Relaxed structures from a DFT study of a Ge dangling bond (backed by three Si) near the interface of SiO2 on relaxed Si0.75Ge0.25(001)

They can include metastable forms and reference structures, such as a clean host or a free molecule. Learned potentials proposed many of the starting structures, and made any amorphous part.

A periodic cell (Ge48H7O144Si224, net moment 1 μB), relaxed in HSE06:
423
Lattice="10.9898 10.9898 0 -10.9898 10.9898 0 0.0872 0.6446 30.3031" pbc="T T T"
H -8.288 8.317 0.029
H 2.721 8.342 0.058
O -0.433 16.254 0.14
O -0.379 5.277 0.155
O -0.08 0.354 0.33
O -0.068 11.352 0.325
O -5.667 9.134 0.419
O 5.305 9.107 0.431
O 3.522 10.923 0.419
O -7.457 10.952 0.395
Ge 6.603 12.192 0.548
Ge 1.709 7.32 0.563
Ge -4.383 12.238 0.592
Ge 1.695 18.287 0.551
Si 4.67 4.713 0.73
Si 4.685 15.703 0.724
Si 0.954 1.522 0.825
Si -4.422 6.267 0.751
Si -1.126 10.196 0.802
Si 9.86 10.18 0.803
Si 0.965 12.514 0.835
Si -4.423 17.232 0.753
Si -1.492 4.372 0.91
Si -1.512 15.327 0.917
Si -5.217 8.245 1.729
Si 5.773 8.222 1.735
Si -8.251 11.389 1.797
Si 2.737 11.382 1.816
Si 2.856 5.7 1.907
Si 0.097 8.498 1.945
Si 5.586 13.895 1.944
Si 2.864 16.688 1.901
Si 0.098 19.476 1.942
Si -5.419 13.914 1.976
Si -2.778 11.221 2.062
Si 8.199 11.196 2.06
Si -0.161 2.966 2.183
Si -0.15 13.956 2.192
Si -2.787 5.662 2.28
Si -2.792 16.634 2.286
Si -6.792 7.122 3.227
Si 4.197 7.111 3.236
Si -9.452 9.824 3.233
Si 1.534 9.824 3.246
Si 1.436 4.329 3.277
Si -1.316 7.155 3.336
Si -4.044 9.679 3.272
Si 6.944 9.661 3.278
Si -6.863 12.6 3.277
Si 4.138 12.605 3.273
Si 1.445 15.322 3.279
Si -1.316 18.133 3.333
Si -1.469 1.561 3.479
Si -4.069 4.155 3.472
Si -1.459 12.557 3.493
Si -4.077 15.148 3.496
Si -8.138 8.464 4.648
Ge -5.488 11.113 4.602
Ge 5.502 11.107 4.602
Si 2.786 2.969 4.676
Ge -5.494 5.661 4.672
Ge 0.044 5.697 4.674
Ge 5.491 5.663 4.691
Si 8.33 8.449 4.736
Si -2.662 8.458 4.735
Si 2.852 8.46 4.652
Ge -10.925 11.135 4.66
Ge 0.067 11.136 4.673
Si 2.797 13.96 4.672
Ge 0.048 16.686 4.676
Si -2.72 2.909 4.887
Si -2.719 13.899 4.897
Ge 1.426 1.581 6.079
Si -1.315 4.319 6.125
Si 4.12 4.302 6.101
Ge -4.053 7.045 6.082
Ge 1.454 7.096 6.069
Si -6.831 9.793 6.074
Si -1.31 9.793 6.114
Si 4.158 9.792 6.076
Ge -4.125 12.477 6.141
Ge 6.866 12.476 6.136
Ge 1.435 12.574 6.079
Si -1.312 15.311 6.129
Si 4.127 15.297 6.095
Ge -4.052 18.036 6.091
Ge 1.456 18.09 6.067
Si -1.308 20.782 6.108
Si -5.459 8.444 7.44
Si 5.531 8.446 7.445
Si 0.043 2.949 7.472
Si -2.684 5.667 7.483
Si 2.79 5.678 7.467
Si 0.046 8.438 7.479
Si -2.676 11.14 7.487
Si 8.315 11.139 7.482
Si -8.179 11.162 7.453
Si 2.812 11.162 7.455
Si -5.497 13.922 7.469
Si 0.048 13.939 7.472
Si 5.495 13.922 7.465
Si -2.682 16.658 7.487
Si 2.793 16.67 7.462
Si 0.047 19.429 7.478
Si -1.334 1.572 8.81
Si 1.432 4.293 8.812
Si -6.834 7.076 8.791
Si -1.345 7.069 8.822
Si 4.155 7.076 8.792
Si -9.542 9.79 8.818
Si -4.062 9.774 8.805
Si 1.448 9.789 8.818
Si 6.929 9.777 8.805
Si -6.854 12.56 8.822
Si -1.331 12.563 8.81
Si 4.138 12.562 8.822
Si -4.061 15.26 8.805
Si 1.435 15.286 8.811
Si 6.928 15.26 8.803
Si -1.343 18.061 8.823
Si -2.678 2.932 10.181
Ge 0.017 5.646 10.182
Si -8.174 8.43 10.188
Si -2.713 8.437 10.177
Si 2.816 8.43 10.188
Ge -5.446 11.17 10.182
Ge 0.052 11.171 10.194
Ge 5.546 11.173 10.183
Si -8.189 13.942 10.184
Si -2.677 13.923 10.181
Si 2.803 13.943 10.183
Ge 0.02 16.637 10.182
Ge -5.47 16.655 10.16
Ge 5.52 16.654 10.159
Si -2.712 19.429 10.177
Ge 0.052 22.161 10.194
Si -1.36 9.783 11.543
Si -1.359 20.773 11.544
Si -1.347 4.27 11.591
Ge 1.437 7.028 11.579
Ge -4.082 7.063 11.583
Si -6.817 9.786 11.568
Si 4.174 9.787 11.567
Ge -9.54 12.593 11.617
Ge -4.04 12.576 11.61
Ge 1.451 12.594 11.615
Ge 6.95 12.577 11.612
Si -6.841 15.288 11.567
Si -1.346 15.261 11.591
Si 4.15 15.288 11.567
Ge 1.438 18.018 11.58
Ge -4.082 18.054 11.583
Si -2.709 5.649 12.932
Si -0.019 8.4 12.88
Si -8.126 11.176 12.94
Si 2.864 11.176 12.939
Si -5.441 14.003 12.949
Si -2.708 16.64 12.932
Si -0.018 19.39 12.881
Si 0.04 2.972 13.003
Si 2.789 5.609 12.978
Si -5.492 8.426 12.971
Si 5.498 8.427 12.97
Si -2.655 11.15 12.961
Si 8.336 11.151 12.961
Si 0.041 13.963 13.003
Si 5.548 14.003 12.951
Si 2.789 16.598 12.979
Si 1.383 9.782 14.125
Si 1.382 20.772 14.126
Si -1.335 6.984 14.267
Si 4.074 7.056 14.3
Si -4.016 9.736 14.272
Si 6.974 9.737 14.272
Si -6.733 12.588 14.284
Si -1.332 12.582 14.318
Si 4.255 12.589 14.284
Si 9.658 12.582 14.319
Si -4.112 15.393 14.348
Si 6.878 15.393 14.349
Si -1.335 17.975 14.268
Si 4.074 18.046 14.301
Si 1.443 4.272 14.418
Si 1.443 15.262 14.419
Si -2.651 8.37 15.634
Si 2.636 8.426 15.558
Ge 0.088 11.14 15.613
Ge -5.306 11.172 15.638
Ge 5.683 11.172 15.638
Si -2.704 14.004 15.622
Si 8.286 14.004 15.623
Si -2.651 19.361 15.635
Si 2.636 19.415 15.559
Ge 0.087 22.13 15.614
Si -8.155 13.821 15.728
Si 2.835 13.821 15.729
Ge 0.054 5.723 15.795
Ge 5.466 5.819 15.778
Ge 0.054 16.714 15.795
Ge 5.466 16.808 15.778
Ge -7.238 10.154 16.688
Ge 3.752 10.154 16.688
Si -0.873 9.345 16.824
Si -8.968 11.82 16.82
Si 2.021 11.82 16.82
Si -0.873 20.336 16.826
Si 0.863 7.699 16.955
Si -3.882 12.571 16.996
Si 7.106 12.571 16.996
Si 0.863 18.689 16.957
Si -4.096 7.245 17.129
Si 6.893 7.247 17.128
Si -6.789 15.23 17.064
Si 4.202 15.229 17.065
Ge -1.235 4.13 17.165
Ge -1.235 15.121 17.164
H -0.225 3.067 17.614
H -0.226 14.058 17.614
O -2.649 11.969 17.925
O 8.339 11.966 17.924
O -3.449 6.11 18.089
H -7.047 9.753 18.141
H 3.943 9.753 18.14
O -3.447 17.103 18.088
O 3.272 5.064 18.181
O -4.665 8.384 18.177
O 6.322 8.385 18.177
Si -5.531 13.618 18.249
O 3.274 16.056 18.181
Si 5.458 13.617 18.251
O -1.268 9.778 18.37
O -1.268 20.769 18.373
O -9.152 11.682 18.482
O 1.838 11.681 18.483
O 1.085 7.592 18.606
O -6.661 12.494 18.648
O 1.086 18.582 18.608
O 4.33 12.492 18.651
Si -2.261 5.401 18.916
Si -2.261 16.392 18.916
Si -2.156 10.936 19.061
Si 8.832 10.937 19.063
O 0.867 5.11 19.305
O 0.868 16.099 19.303
O 2.237 2.963 19.39
Si 2.36 4.537 19.411
O -1.244 6.561 19.443
Si -8.093 12.501 19.396
Si 2.896 12.501 19.397
O 2.239 13.953 19.387
Si 2.362 15.527 19.411
O -1.243 17.55 19.445
Si -4.527 9.051 19.645
Si 6.46 9.051 19.646
Si 0.355 6.603 19.657
O -3.507 10.294 19.674
O 7.481 10.293 19.675
O -4.933 14.129 19.663
O 6.059 14.127 19.665
Si 0.357 17.59 19.658
O -2.932 4.711 20.227
O -5.98 9.576 20.16
O 5.007 9.576 20.162
O -1.271 11.685 20.207
O 9.714 11.69 20.207
O -2.933 15.702 20.225
Si -4.382 15.186 20.729
Si 6.612 15.181 20.733
O 2.964 4.929 20.845
O -4.001 7.985 20.758
O 6.984 7.982 20.757
O 2.967 15.919 20.844
O 3.799 7.382 20.892
O -7.837 12.049 20.912
O 3.149 12.052 20.914
O -5.459 16.382 20.85
O 5.533 16.375 20.862
O 3.808 18.37 20.893
O 0.741 6.921 21.187
O 0.746 17.904 21.188
Si 4.109 5.888 21.414
Si -6.785 8.865 21.38
Si 4.2 8.865 21.381
Si 4.111 16.876 21.418
Si -0.709 11.309 21.683
Si 10.28 11.318 21.682
O -8.103 9.663 21.834
O 2.885 9.666 21.838
O -1.011 9.74 21.875
O -10.113 11.485 21.925
O 0.875 11.489 21.934
O -1.022 20.741 21.877
Si -8.533 11.208 22.093
Si 2.456 11.212 22.098
O -4.222 14.421 22.131
O 6.777 14.412 22.132
Si -4.248 8.039 22.363
Si 6.737 8.034 22.361
O -5.713 8.707 22.605
O 5.272 8.7 22.605
Si 0.442 6.659 22.748
Si 0.439 17.648 22.749
O -1.509 12.14 22.805
O 9.495 12.163 22.805
O -4.142 6.55 22.949
O -4.141 17.534 22.947
O 4.038 5.84 23.021
O 4.03 16.833 23.024
O -0.06 5.172 23.14
O -0.852 7.515 23.143
O -3.148 8.927 23.117
O 7.835 8.925 23.113
O -0.056 16.161 23.149
O -0.859 18.505 23.127
Si -1.543 8.945 23.162
Si -1.551 19.934 23.157
O 1.762 6.998 23.625
O -7.992 11.604 23.56
O 3 11.61 23.564
Si -4.624 14.069 23.648
O 1.755 17.995 23.63
O -5.979 13.217 23.742
O 5.036 13.193 23.749
Si 6.378 14.066 23.652
Si 3.099 6.322 24.248
Si -1.912 12.833 24.204
Si 9.101 12.846 24.212
O -3.483 13.126 24.256
O 7.532 13.147 24.271
O -1.091 14.189 24.347
Si 3.094 17.322 24.251
O -1.062 3.206 24.374
Si -0.95 4.794 24.443
Si -3.95 5.873 24.404
Si -0.954 15.772 24.443
Si -3.944 16.862 24.404
O -2.391 5.513 24.545
O -1.122 9.58 24.548
O -4.755 15.462 24.468
O 6.225 15.464 24.461
O -2.384 16.512 24.547
O -1.133 20.561 24.547
Si -7.046 12.385 24.616
Si 3.952 12.382 24.621
O 2.763 5.033 25.142
O 3.895 7.385 25.167
O 2.764 16.04 25.156
O 3.892 18.394 25.158
O -7.956 13.443 25.417
O 3.054 13.458 25.41
O -4.509 6.932 25.504
O -1.592 11.932 25.495
O 9.424 11.932 25.492
O -4.501 17.919 25.504
O -6.341 11.429 25.728
O 4.638 11.419 25.739
O -0.174 5.2 25.792
Si -0.926 10.511 25.809
O -0.18 16.144 25.802
Si -0.918 21.492 25.803
O 0.667 10.657 26.019
O 0.678 21.612 26.009
Si 3.141 3.865 26.173
Si -5.864 7.525 26.206
Si 5.133 7.509 26.211
Si 3.157 14.865 26.176
O -5.765 9.068 26.685
O 5.231 9.052 26.687
O -6.411 15.063 26.874
O 4.599 15.079 26.868
Si -6.492 10.475 27.043
Si 4.488 10.451 27.044
O -1.593 9.848 27.126
O -1.592 20.845 27.123
O 2.909 10.213 27.294
O -8.072 10.267 27.314
O 2.133 3.869 27.405
Si -0.431 5.126 27.375
Si -9.558 10.843 27.419
Si 1.442 10.834 27.423
O 2.159 14.857 27.417
Si -0.432 16.065 27.385
O 4.887 6.597 27.523
O 4.87 17.608 27.519
O -1.922 5.648 27.733
O -9.664 12.402 27.763
O 1.406 12.389 27.791
O -1.929 16.562 27.753
O -0.297 3.601 27.948
O -0.27 14.542 27.955
Si -5.866 16.061 28.019
Si 5.134 16.085 28.01
O 0.656 6.129 28.053
O 6.696 15.707 28.146
O 0.644 17.082 28.058
Si 1.153 2.927 28.245
O -4.311 15.65 28.164
Si 1.194 13.903 28.26
O -5.911 11.102 28.439
O 5.049 11.075 28.45
O 0.621 10.003 28.538
O 0.623 20.99 28.536
Si -0.939 9.534 28.567
Si -0.936 20.517 28.56
Si -3.049 5.435 28.865
Si -3.059 16.355 28.883
O -0.91 18.961 28.926
O -0.908 7.983 28.958
Si 0.297 6.975 29.389
Si 0.274 17.94 29.382
O -3.616 6.812 29.543
O -6.577 15.922 29.466
O 4.429 15.931 29.459
H 7.406 13.377 29.623
O -3.609 17.744 29.551
O -1.746 10.322 29.717
O 9.244 10.303 29.717
O 1.53 2.991 29.805
O 1.559 13.987 29.823
O -2.433 4.484 30.04
Si -5.902 11.233 30.079
Si 5.07 11.204 30.09
O -2.456 15.396 30.063

A periodic cell (Ge48H7O144Si224, charge -1), relaxed in HSE06:
423
Lattice="10.9898 10.9898 0 -10.9898 10.9898 0 0.0872 0.6446 30.3031" pbc="T T T"
H 2.715 8.337 0.067
H -8.25 8.361 0.074
O -0.383 5.271 0.154
Ge -4.21 12.357 0.211
O -0.343 16.275 0.178
O -0.076 0.359 0.341
O -0.085 11.338 0.337
O -5.687 9.126 0.429
O 5.295 9.111 0.444
O -7.456 10.94 0.411
O 3.518 10.937 0.411
Ge 1.71 7.312 0.583
Ge 6.605 12.193 0.561
Ge 1.73 18.322 0.569
Si 4.688 15.71 0.732
Si 0.969 1.519 0.837
Si -4.422 6.276 0.758
Si -1.175 10.21 0.83
Si 9.866 10.187 0.82
Si 0.939 12.509 0.83
Si -6.281 15.652 0.751
Si -4.423 17.238 0.758
Si -1.49 4.368 0.919
Si -1.478 15.367 0.905
Si 5.766 8.22 1.745
Si -5.213 8.261 1.732
Si -8.227 11.395 1.803
Si 2.723 11.387 1.808
Si 2.878 5.682 1.9
Si 0.081 8.503 1.945
Si -5.338 13.801 1.884
Si 2.868 16.692 1.911
Si -2.884 11.275 1.983
Si 5.584 13.897 1.952
Si 0.107 19.484 1.956
Si 8.201 11.199 2.074
Si -0.151 2.968 2.189
Si -0.171 13.951 2.191
Si -2.785 5.662 2.285
Si -2.786 16.636 2.284
Si -6.782 7.122 3.233
Si 4.194 7.104 3.241
Si -9.443 9.836 3.24
Si 1.526 9.823 3.243
Si 1.448 4.329 3.282
Si -1.315 7.155 3.345
Si -4.026 9.7 3.258
Si 6.943 9.66 3.284
Si -6.829 12.625 3.257
Si 4.129 12.605 3.271
Si 1.436 15.316 3.271
Si -1.315 18.135 3.334
Si -1.504 12.529 3.45
Si -4.089 15.112 3.442
Si -1.462 1.564 3.487
Si -4.069 4.156 3.477
Si -8.134 8.465 4.65
Si 2.848 8.46 4.647
Ge -5.488 11.113 4.587
Ge 0.046 11.144 4.649
Ge 5.498 11.108 4.601
Si 2.802 2.96 4.667
Ge 5.506 5.641 4.664
Ge -5.493 5.661 4.679
Ge 0.047 5.695 4.673
Si 8.331 8.448 4.739
Si -2.672 8.465 4.729
Ge -10.921 11.136 4.668
Si 2.79 13.961 4.67
Ge 0.048 16.683 4.674
Si -2.719 2.911 4.891
Si -2.722 13.897 4.87
Ge 1.434 1.586 6.077
Si -1.312 4.32 6.128
Si 4.127 4.302 6.092
Ge -4.048 7.047 6.083
Ge 1.454 7.097 6.069
Si -6.825 9.798 6.069
Si -1.312 9.794 6.106
Si 4.154 9.789 6.074
Si 9.682 9.793 6.111
Ge -4.125 12.477 6.126
Ge 6.864 12.476 6.135
Ge 1.423 12.568 6.066
Si -1.319 15.302 6.116
Si 4.126 15.294 6.094
Ge -4.055 18.024 6.078
Ge 1.457 18.088 6.064
Si -5.459 8.445 7.438
Si 5.532 8.439 7.436
Si -8.177 11.161 7.45
Si 2.806 11.162 7.447
Si 0.046 2.946 7.471
Si -2.685 5.667 7.484
Si 2.795 5.677 7.46
Si 0.043 8.441 7.475
Si -2.677 11.143 7.478
Si 8.314 11.139 7.483
Si -5.493 13.92 7.461
Si 0.045 13.938 7.464
Si 5.493 13.921 7.465
Si -2.682 16.653 7.479
Si 2.792 16.669 7.462
Si 0.047 19.427 7.477
Si -1.334 1.572 8.809
Si 1.435 4.294 8.808
Si -6.833 7.076 8.788
Si -1.344 7.07 8.82
Si 4.155 7.074 8.789
Si -9.541 9.789 8.815
Si -4.06 9.776 8.8
Si 1.446 9.788 8.815
Si 6.927 9.772 8.8
Si -6.852 12.561 8.817
Si -1.332 12.562 8.805
Si 4.134 12.559 8.817
Si -4.061 15.258 8.8
Si 1.433 15.283 8.806
Si 6.929 15.258 8.803
Si -1.345 18.057 8.817
Si -2.679 2.931 10.181
Ge 0.019 5.646 10.179
Si -8.173 8.428 10.186
Si -2.713 8.438 10.174
Si 2.816 8.429 10.185
Ge -5.445 11.17 10.178
Ge 0.051 11.171 10.191
Ge 5.543 11.169 10.178
Si -8.187 13.941 10.18
Si -2.677 13.922 10.178
Si 2.801 13.942 10.18
Ge 0.019 16.635 10.178
Ge -5.469 16.653 10.156
Ge 5.519 16.654 10.157
Si -2.713 19.426 10.173
Ge 0.051 22.159 10.191
Si -1.359 9.783 11.541
Si -1.36 20.771 11.541
Si -1.347 4.271 11.589
Ge 1.437 7.028 11.577
Ge -4.082 7.063 11.581
Si -6.816 9.786 11.566
Si 4.173 9.786 11.566
Ge -9.539 12.592 11.613
Ge -4.039 12.575 11.607
Ge 1.45 12.592 11.614
Ge 6.948 12.574 11.609
Si -6.84 15.287 11.565
Si -1.346 15.26 11.589
Si 4.149 15.287 11.565
Ge 1.437 18.017 11.577
Ge -4.082 18.053 11.581
Si -2.708 5.649 12.931
Si -0.018 8.4 12.879
Si -8.126 11.175 12.937
Si 2.864 11.175 12.938
Si -5.441 14.001 12.947
Si 5.547 14.001 12.948
Si -2.708 16.639 12.93
Si -0.019 19.389 12.879
Si 0.041 2.971 13.001
Si 2.789 5.607 12.976
Si -5.492 8.426 12.969
Si 5.498 8.426 12.969
Si -2.654 11.149 12.959
Si 8.335 11.148 12.959
Si 0.041 13.961 13.002
Si 2.789 16.597 12.977
Si 1.383 9.781 14.125
Si 1.382 20.771 14.124
Si -1.335 6.985 14.267
Si 4.073 7.056 14.299
Si -4.015 9.736 14.271
Si 6.974 9.736 14.272
Si -6.733 12.587 14.282
Si -1.331 12.581 14.318
Si 4.256 12.588 14.284
Si 9.658 12.58 14.317
Si -4.112 15.391 14.346
Si 6.878 15.391 14.347
Si -1.336 17.974 14.267
Si 4.073 18.045 14.299
Si 1.443 4.271 14.416
Si 1.443 15.261 14.418
Si -2.65 8.371 15.635
Si 2.636 8.425 15.559
Ge 0.088 11.14 15.614
Ge -5.306 11.171 15.638
Ge 5.685 11.171 15.639
Si -2.704 14.001 15.622
Si 8.286 14.001 15.621
Si -2.65 19.36 15.635
Si 2.635 19.414 15.559
Ge 0.088 22.129 15.613
Si -8.155 13.82 15.727
Si 2.834 13.82 15.729
Ge 0.055 5.723 15.794
Ge 5.466 5.817 15.775
Ge 0.054 16.713 15.795
Ge 5.466 16.808 15.776
Ge -7.238 10.154 16.687
Ge 3.752 10.153 16.688
Si -0.872 9.346 16.828
Si -8.968 11.82 16.821
Si 2.022 11.819 16.822
Si -0.872 20.336 16.827
Si 0.863 7.698 16.957
Si -3.882 12.569 16.998
Si 7.109 12.57 16.999
Si 0.863 18.688 16.957
Si -4.097 7.246 17.126
Si 6.893 7.245 17.126
Si -6.789 15.228 17.061
Si 4.2 15.229 17.063
Ge -1.237 4.131 17.162
Ge -1.238 15.12 17.163
H -0.229 3.068 17.616
H -0.229 14.058 17.617
O -2.652 11.969 17.933
O 8.338 11.97 17.936
O -3.451 6.112 18.089
H -7.047 9.753 18.14
H 3.942 9.753 18.141
O -3.451 17.101 18.089
O 3.272 5.064 18.179
O -4.667 8.385 18.175
O 6.322 8.384 18.174
Si -5.531 13.619 18.248
Si 5.459 13.62 18.248
O 3.271 16.054 18.18
O -1.265 9.781 18.375
O -1.264 20.772 18.375
O -9.149 11.679 18.485
O 1.842 11.68 18.486
O 1.086 7.59 18.609
O -6.659 12.493 18.649
O 4.332 12.494 18.648
O 1.085 18.58 18.608
Si -2.263 5.401 18.913
Si -2.264 16.39 18.915
Si -2.155 10.936 19.069
Si 8.834 10.936 19.07
O 0.866 5.106 19.299
O 0.866 16.097 19.305
O 2.238 2.961 19.389
Si 2.36 4.535 19.408
O -1.245 6.559 19.441
Si -8.091 12.5 19.398
Si 2.9 12.5 19.398
O 2.238 13.951 19.391
Si 2.36 15.526 19.411
O -1.245 17.549 19.442
Si -4.529 9.049 19.645
Si 6.461 9.047 19.644
Si 0.355 6.597 19.657
O -3.505 10.289 19.679
O 7.485 10.286 19.679
O -4.934 14.133 19.662
O 6.056 14.132 19.663
Si 0.354 17.589 19.658
O -2.934 4.713 20.225
O -5.982 9.575 20.16
O 5.008 9.575 20.159
O -1.274 11.687 20.216
O 9.714 11.684 20.219
O -2.936 15.704 20.227
Si -4.384 15.185 20.733
Si 6.608 15.187 20.731
O 2.962 4.93 20.841
O -4.008 7.976 20.754
O 6.98 7.973 20.753
O 2.964 15.919 20.844
O 3.799 7.382 20.888
O -7.831 12.053 20.915
O 3.162 12.053 20.915
O -5.463 16.379 20.858
O 5.53 16.382 20.854
O 3.798 18.372 20.89
O 0.741 6.907 21.187
O 0.737 17.905 21.188
Si 4.104 5.888 21.416
Si -6.79 8.866 21.38
Si 4.201 8.865 21.379
Si 4.107 16.879 21.416
Si -0.702 11.325 21.692
Si 10.287 11.32 21.695
O -8.103 9.669 21.835
O 2.887 9.668 21.835
O -1.007 9.759 21.897
O -10.106 11.498 21.93
O 0.886 11.497 21.926
O -1.003 20.743 21.899
Si -8.527 11.216 22.102
Si 2.464 11.214 22.099
O -4.222 14.415 22.13
O 6.77 14.419 22.13
Si -4.252 8.033 22.359
Si 6.737 8.03 22.358
O -5.718 8.698 22.602
O 5.274 8.699 22.601
Si 0.43 6.651 22.749
Si 0.434 17.641 22.749
O -1.482 12.178 22.811
O 9.501 12.164 22.817
O -4.137 6.547 22.949
O -4.14 17.534 22.949
O 4.024 5.845 23.021
O 4.033 16.832 23.021
O -0.07 5.165 23.148
O -0.868 7.51 23.121
O -3.156 8.932 23.102
O 7.837 8.927 23.1
O -0.073 16.155 23.139
O -0.857 18.504 23.139
Si -1.551 8.944 23.166
Si -1.55 19.933 23.17
O 1.747 6.997 23.629
O -7.985 11.609 23.567
O 3.006 11.607 23.566
O 1.754 17.979 23.626
O -5.953 13.19 23.747
O 5.027 13.203 23.743
Si -4.616 14.067 23.653
Si 6.372 14.071 23.651
Si -1.886 12.848 24.224
Si 9.093 12.842 24.224
Si 3.089 6.33 24.252
O 7.524 13.146 24.263
O -3.454 13.154 24.264
Si 3.096 17.314 24.252
O -1.07 3.201 24.395
Si -3.951 5.875 24.409
O -1.056 14.195 24.405
Si -3.955 16.862 24.409
Si -0.954 4.789 24.458
O -4.772 15.465 24.46
O 6.223 15.466 24.462
Si -0.952 15.784 24.454
O -2.396 16.497 24.549
O -2.393 5.512 24.553
O -1.147 9.55 24.567
Si -7.034 12.38 24.631
Si 3.954 12.385 24.625
O -1.159 20.549 24.571
O 2.768 5.048 25.157
O 3.886 7.409 25.15
O 2.774 16.028 25.152
O 3.89 18.388 25.156
O -7.936 13.462 25.407
O 3.051 13.453 25.417
O -4.512 6.935 25.502
O -1.583 11.917 25.494
O 9.393 11.921 25.504
O -4.518 17.924 25.501
O -6.346 11.425 25.747
O 4.655 11.431 25.74
O -0.173 5.201 25.8
Si -0.931 10.492 25.819
O -0.165 16.215 25.789
Si -0.938 21.487 25.824
O 0.666 10.623 26.009
O 0.657 21.62 26.016
Si 3.158 3.874 26.182
Si -5.868 7.526 26.209
Si 5.115 7.522 26.207
Si 3.158 14.86 26.184
O -5.769 9.064 26.683
O 5.217 9.065 26.683
O -6.393 15.077 26.875
O 4.6 15.069 26.877
O -1.594 9.847 27.142
Si -6.497 10.469 27.07
Si 4.491 10.47 27.051
O -1.602 20.835 27.146
O -8.087 10.24 27.288
O 2.908 10.268 27.3
O 2.148 3.867 27.412
Si -0.423 5.12 27.387
Si -9.558 10.841 27.419
Si 1.423 10.851 27.418
O 2.154 14.86 27.419
Si -0.425 16.136 27.374
O 4.85 6.614 27.513
O 4.867 17.599 27.515
O -1.917 5.636 27.743
O 1.326 12.413 27.745
O -1.915 16.666 27.717
O -9.642 12.401 27.759
O -0.283 3.591 27.946
O -0.286 14.607 27.932
Si -5.853 16.084 28.018
Si 5.136 16.08 28.017
O 0.666 6.12 28.061
O -4.282 15.738 28.114
O 6.7 15.705 28.147
O 0.667 17.129 28.058
Si 1.155 13.923 28.245
Si 1.17 2.923 28.251
O 0.623 10.015 28.541
O -5.94 11.077 28.462
O 5.063 11.08 28.456
O 0.619 21.001 28.543
Si -0.935 9.535 28.584
Si -0.937 20.523 28.585
Si -3.046 5.43 28.876
Si -3.041 16.442 28.853
O -0.891 7.979 28.951
O -0.896 18.973 28.975
Si 0.308 6.971 29.397
Si 0.317 17.971 29.403
O -3.613 6.808 29.549
O -6.545 15.932 29.467
O 4.433 15.93 29.465
O -3.621 17.81 29.544
H 7.405 13.374 29.632
O -1.752 10.302 29.732
O 9.243 10.318 29.732
O 1.536 2.989 29.811
O 1.522 13.975 29.806
O -2.434 4.477 30.049
O -2.395 15.501 30.011
Si 5.071 11.208 30.1
Si -5.852 11.276 30.124
